Relaxed structures: F-43m LiZnN(110) on Pm-3m BaSnO3(110)

4 cells of LiZnN(110) on 3 of BaSnO3(110), with [1-10] along [1-11]; the film is strained by +3.9% and +3.9% in the plane and −1.9% along its normal. The learned potential PET-MAD placed the film on the substrate, for up to three pairs of terminations. DFT then relaxed up to 6 Å on each side of the interface, with the rest of the substrate held and the rest of the film rigid, and the same atoms of each slab alone.

The interface (21 Ba, 52 Li, 52 N, 63 O, 21 Sn and 52 Zn atoms), relaxed in r2SCAN+rVV10:
261
Lattice="4.1233 5.8312 0 -8.2465 5.8312 0 0 0 56" pbc="T T F"
O -6.184 4.471 7.177
O -2.061 4.47 7.177
O 2.063 4.471 7.177
Ba -4.122 5.684 8.186
Ba 0.001 5.684 8.186
Ba -4.122 11.515 8.186
O 0.001 2.621 8.329
O -4.122 8.452 8.329
O 0.001 8.452 8.329
Sn -2.06 2.974 8.427
Sn 2.063 2.974 8.427
Sn -2.06 8.805 8.427
O -6.185 7.136 9.625
O -2.061 7.136 9.625
O 2.062 7.136 9.625
O -2.065 4.23 9.998
O 2.058 4.23 9.998
O -2.065 10.061 9.998
O -0.001 0.017 11.257
Ba -0.002 2.889 11.307
Sn -6.185 5.826 11.261
O -4.124 5.848 11.257
Sn -2.062 5.826 11.261
O -0.001 5.848 11.257
Sn 2.061 5.826 11.261
Ba -4.126 8.72 11.307
Ba -0.003 8.72 11.307
O -2.062 1.458 12.73
O -6.185 4.373 12.73
O -2.062 4.373 12.73
O 2.062 4.373 12.73
O -6.185 7.289 12.73
O -2.062 7.289 12.73
Ba 0 0 14.187
O -4.123 2.916 14.187
Sn -2.062 2.916 14.187
O 0 2.916 14.187
Sn 2.062 2.916 14.187
Ba -4.123 5.831 14.187
Ba 0 5.831 14.187
O -4.123 8.747 14.187
Sn -2.062 8.747 14.187
O -2.062 1.458 15.645
O -6.185 4.373 15.645
O -2.062 4.373 15.645
O 2.062 4.373 15.645
O -6.185 7.289 15.645
O -2.062 7.289 15.645
O 0 0 17.103
Ba -4.123 2.916 17.103
Ba 0 2.916 17.103
Sn -6.185 5.831 17.103
O -4.123 5.831 17.103
Sn -2.062 5.831 17.103
O 0 5.831 17.103
Sn 2.062 5.831 17.103
Ba -4.123 8.747 17.103
O -2.062 1.458 18.561
O -6.185 4.373 18.561
O -2.062 4.373 18.561
O 2.062 4.373 18.561
O -6.185 7.289 18.561
O -2.062 7.289 18.561
Ba 0 0 20.019
O -4.123 2.916 20.019
Sn -2.062 2.916 20.019
O 0 2.916 20.019
Sn 2.062 2.916 20.019
Ba -4.123 5.831 20.019
Ba 0 5.831 20.019
O -4.123 8.747 20.019
Sn -2.062 8.747 20.019
O -2.062 1.458 21.476
O -6.185 4.373 21.476
O -2.062 4.373 21.476
O 2.062 4.373 21.476
O -6.185 7.289 21.476
O -2.062 7.289 21.476
Ba -4.082 2.906 22.877
O -4.122 5.817 22.906
Sn -2.037 5.796 22.91
O 4.121 5.826 22.942
Sn -6.183 5.865 22.931
O 0.015 5.897 22.905
Ba -4.175 8.765 22.886
Ba 0.016 2.913 22.981
Sn 2.05 5.821 22.982
O -2.14 7.247 24.303
O -1.915 4.293 24.369
O 1.919 4.304 24.363
O -6.123 4.487 24.438
O -6.212 7.323 24.505
O -1.956 1.424 24.566
O -0.062 8.702 25.53
O -4.044 8.924 25.56
Ba -4.102 5.947 25.656
Sn -2.044 8.72 25.66
Ba -8.194 5.867 25.761
Ba -0.086 5.728 25.875
Sn -2.232 2.882 26.043
Sn -6.02 8.864 26.115
O 0.157 2.721 26.577
O -2.542 4.597 27.032
O 2.22 4.834 27.037
O -2.002 7.532 27.218
N -2.419 2.07 28.077
Li -2.199 5.942 28.142
N -5.167 7.924 28.105
Li 1.057 1.562 28.281
N -6.936 4.939 28.344
Li -4.831 10.212 28.364
Zn -0.543 3.371 28.476
Li -0.545 7.465 28.517
Zn -2.978 8.701 28.533
Zn 1.499 5.871 28.602
N -0.399 5.335 28.717
Zn -5.26 5.972 28.665
Zn -3.177 3.738 28.822
N -3.869 5.16 29.912
N 0.394 2.217 30.044
Zn -5.822 8.662 30.02
Li -1.617 1.645 30.053
Li -5.676 4.105 30.096
N 2.559 5.046 30.142
Zn -7.845 5.737 30.102
N -1.875 7.936 30.102
Li 0.547 4.383 30.287
Li -3.631 7.084 30.269
Zn -1.335 5.966 30.368
Li -0.345 7.883 31.381
Li -2.779 4.226 31.585
N -4.774 7.935 31.73
N -2.564 2.158 31.819
Zn -0.628 2.896 31.832
N -6.788 5.046 31.774
Zn -4.826 5.769 31.829
Zn 1.474 5.913 31.827
Li -6.846 7.294 31.763
Zn -2.71 8.688 31.823
Li -4.784 10.162 31.773
N -0.545 5.004 31.881
Li -1.621 1.419 33.461
N 0.451 2.141 33.46
Zn -3.675 2.873 33.46
Li -5.744 4.335 33.461
Li 0.441 4.335 33.461
N -3.672 5.056 33.46
N 2.513 5.056 33.46
Zn -7.798 5.789 33.46
Zn -1.613 5.789 33.46
Li -3.682 7.25 33.461
N -1.611 7.972 33.46
Zn -5.736 8.704 33.46
N -2.641 2.141 35.146
Zn -0.582 2.873 35.146
Li -2.652 4.335 35.147
N -6.765 5.056 35.146
N -0.58 5.056 35.146
Zn -4.706 5.789 35.146
Zn 1.479 5.789 35.146
Li -6.775 7.25 35.147
Li -0.59 7.25 35.147
N -4.703 7.972 35.146
Zn -2.644 8.704 35.146
Li -4.713 10.166 35.147
Li -1.621 1.419 36.833
N 0.451 2.141 36.832
Zn -3.675 2.873 36.832
Li -5.744 4.335 36.833
Li 0.441 4.335 36.833
N -3.672 5.056 36.832
N 2.513 5.056 36.832
Zn -7.798 5.789 36.832
Zn -1.613 5.789 36.832
Li -3.682 7.25 36.833
N -1.611 7.972 36.832
Zn -5.736 8.704 36.832
N -2.641 2.141 38.518
Zn -0.582 2.873 38.518
Li -2.652 4.335 38.52
N -6.765 5.056 38.518
N -0.58 5.056 38.518
Zn -4.706 5.789 38.518
Zn 1.479 5.789 38.518
Li -6.775 7.25 38.52
Li -0.59 7.25 38.52
N -4.703 7.972 38.518
Zn -2.644 8.704 38.518
Li -4.713 10.166 38.52
Li -1.621 1.419 40.206
N 0.451 2.141 40.204
Zn -3.675 2.873 40.205
Li -5.744 4.335 40.206
Li 0.441 4.335 40.206
N -3.672 5.056 40.204
N 2.513 5.056 40.204
Zn -7.798 5.789 40.205
Zn -1.613 5.789 40.205
Li -3.682 7.25 40.206
N -1.611 7.972 40.204
Zn -5.736 8.704 40.205
N -2.641 2.141 41.891
Zn -0.582 2.873 41.891
Li -2.652 4.335 41.892
N -6.765 5.056 41.891
N -0.58 5.056 41.891
Zn -4.706 5.789 41.891
Zn 1.479 5.789 41.891
Li -6.775 7.25 41.892
Li -0.59 7.25 41.892
N -4.703 7.972 41.891
Zn -2.644 8.704 41.891
Li -4.713 10.166 41.892
Li -1.621 1.419 43.578
N 0.451 2.141 43.577
Zn -3.675 2.873 43.577
Li -5.744 4.335 43.578
Li 0.441 4.335 43.578
N -3.672 5.056 43.577
N 2.513 5.056 43.577
Zn -7.798 5.789 43.577
Zn -1.613 5.789 43.577
Li -3.682 7.25 43.578
N -1.611 7.972 43.577
Zn -5.736 8.704 43.577
N -2.64 2.141 45.237
Zn -0.597 2.883 45.237
N -6.763 5.057 45.237
N -0.579 5.057 45.237
Zn -4.72 5.799 45.237
Zn 1.465 5.799 45.237
N -4.702 7.972 45.237
Zn -2.658 8.714 45.237
Li -2.655 4.335 45.265
Li -6.778 7.251 45.265
Li -0.593 7.251 45.265
Li -4.716 10.167 45.265
Li -1.562 1.378 46.873
Li -5.685 4.294 46.873
Li 0.5 4.294 46.873
Li -3.623 7.209 46.873
N 0.45 2.141 46.994
Zn -3.661 2.861 46.974
N -3.674 5.056 46.994
N 2.511 5.056 46.994
Zn -7.784 5.777 46.974
Zn -1.599 5.777 46.974
N -1.612 7.972 46.994
Zn -5.722 8.692 46.974
Zn -0.823 3.043 48.391
Zn -4.947 5.959 48.391
Zn 1.238 5.959 48.391
Zn -2.885 8.874 48.391
N -2.61 2.12 48.518
N -6.734 5.036 48.518
N -0.549 5.036 48.518
N -4.672 7.951 48.518
Li -2.693 4.362 48.83
Li -6.817 7.277 48.83
Li -0.632 7.277 48.83
Li -4.755 10.193 48.83

The strained slab of F-43m LiZnN(110) alone (52 Li, 52 N and 52 Zn atoms), relaxed in r2SCAN+rVV10:
156
Lattice="4.1233 5.8312 0 -8.2465 5.8312 0 0 0 34.56" pbc="T T F"
Li -2.654 4.353 6.946
Li -6.773 7.275 6.948
Li -0.597 7.261 6.946
Li -4.706 10.197 6.944
N -2.583 2.085 7.28
N -6.709 4.999 7.281
N -0.522 5.002 7.281
N -4.646 7.914 7.28
Zn -0.805 3.014 7.425
Zn -4.931 5.927 7.425
Zn 1.257 5.93 7.425
Zn -2.869 8.842 7.425
N 0.477 2.116 8.812
Zn -3.629 2.838 8.819
N -3.648 5.029 8.812
N 2.538 5.032 8.812
Zn -7.75 5.756 8.822
Zn -1.567 5.753 8.823
N -1.587 7.945 8.812
Zn -5.687 8.673 8.819
Li -1.53 1.342 8.927
Li -5.654 4.256 8.928
Li 0.532 4.258 8.927
Li -3.593 7.171 8.927
Li -2.646 4.325 10.524
Li -6.767 7.244 10.523
Li -0.584 7.243 10.524
Li -4.707 10.159 10.524
N -2.617 2.116 10.57
Zn -0.586 2.865 10.57
N -6.74 5.032 10.571
N -0.555 5.031 10.571
Zn -4.71 5.78 10.57
Zn 1.475 5.781 10.57
N -4.678 7.947 10.57
Zn -2.649 8.695 10.57
Li -1.602 1.398 12.227
N 0.47 2.119 12.225
Zn -3.656 2.852 12.226
Li -5.725 4.313 12.227
Li 0.46 4.313 12.227
N -3.653 5.035 12.225
N 2.532 5.035 12.225
Zn -7.779 5.767 12.226
Zn -1.594 5.767 12.226
Li -3.663 7.229 12.227
N -1.592 7.95 12.225
Zn -5.717 8.683 12.226
N -2.622 2.119 13.912
Zn -0.563 2.852 13.912
Li -2.633 4.313 13.913
N -6.745 5.035 13.912
N -0.561 5.035 13.912
Zn -4.686 5.767 13.912
Zn 1.498 5.767 13.912
Li -6.756 7.229 13.913
Li -0.571 7.229 13.913
N -4.684 7.95 13.912
Zn -2.625 8.683 13.912
Li -4.694 10.145 13.913
Li -1.602 1.398 15.599
N 0.47 2.119 15.598
Zn -3.656 2.852 15.598
Li -5.725 4.313 15.599
Li 0.46 4.313 15.599
N -3.653 5.035 15.598
N 2.532 5.035 15.598
Zn -7.779 5.767 15.598
Zn -1.594 5.767 15.598
Li -3.663 7.229 15.599
N -1.592 7.95 15.598
Zn -5.717 8.683 15.598
N -2.622 2.119 17.284
Zn -0.563 2.852 17.284
Li -2.633 4.313 17.285
N -6.745 5.035 17.284
N -0.561 5.035 17.284
Zn -4.686 5.767 17.284
Zn 1.498 5.767 17.284
Li -6.756 7.229 17.285
Li -0.571 7.229 17.285
N -4.684 7.95 17.284
Zn -2.625 8.683 17.284
Li -4.694 10.145 17.285
Li -1.602 1.398 18.971
N 0.47 2.119 18.97
Zn -3.656 2.852 18.97
Li -5.725 4.313 18.971
Li 0.46 4.313 18.971
N -3.653 5.035 18.97
N 2.532 5.035 18.97
Zn -7.779 5.767 18.97
Zn -1.594 5.767 18.97
Li -3.663 7.229 18.971
N -1.592 7.95 18.97
Zn -5.717 8.683 18.97
N -2.622 2.119 20.656
Zn -0.563 2.852 20.657
Li -2.633 4.313 20.658
N -6.745 5.035 20.656
N -0.561 5.035 20.656
Zn -4.686 5.767 20.657
Zn 1.498 5.767 20.657
Li -6.756 7.229 20.658
Li -0.571 7.229 20.658
N -4.684 7.95 20.656
Zn -2.625 8.683 20.657
Li -4.694 10.145 20.658
Li -1.602 1.398 22.344
N 0.47 2.119 22.343
Zn -3.656 2.852 22.343
Li -5.725 4.313 22.344
Li 0.46 4.313 22.344
N -3.653 5.035 22.343
N 2.532 5.035 22.343
Zn -7.779 5.767 22.343
Zn -1.594 5.767 22.343
Li -3.663 7.229 22.344
N -1.592 7.95 22.343
Zn -5.717 8.683 22.343
N -2.621 2.119 24.002
Zn -0.577 2.862 24.003
Li -2.636 4.314 24.031
N -6.744 5.035 24.002
N -0.559 5.035 24.002
Zn -4.701 5.777 24.003
Zn 1.484 5.777 24.003
Li -6.759 7.23 24.031
Li -0.574 7.23 24.031
N -4.683 7.951 24.002
Zn -2.639 8.693 24.003
Li -4.697 10.145 24.031
Li -1.542 1.357 25.639
Li -5.666 4.272 25.639
Li 0.519 4.272 25.639
Li -3.604 7.188 25.639
Zn -3.642 2.84 25.74
Zn -7.765 5.755 25.74
Zn -1.58 5.755 25.74
Zn -5.703 8.671 25.74
N 0.469 2.119 25.76
N -3.655 5.035 25.76
N 2.53 5.035 25.76
N -1.593 7.951 25.76
Zn -0.804 3.022 27.157
Zn -4.928 5.937 27.157
Zn 1.257 5.937 27.157
Zn -2.866 8.853 27.157
N -2.591 2.099 27.284
N -6.715 5.014 27.284
N -0.53 5.014 27.284
N -4.653 7.93 27.284
Li -2.674 4.34 27.596
Li -6.798 7.256 27.596
Li -0.613 7.256 27.596
Li -4.736 10.171 27.596
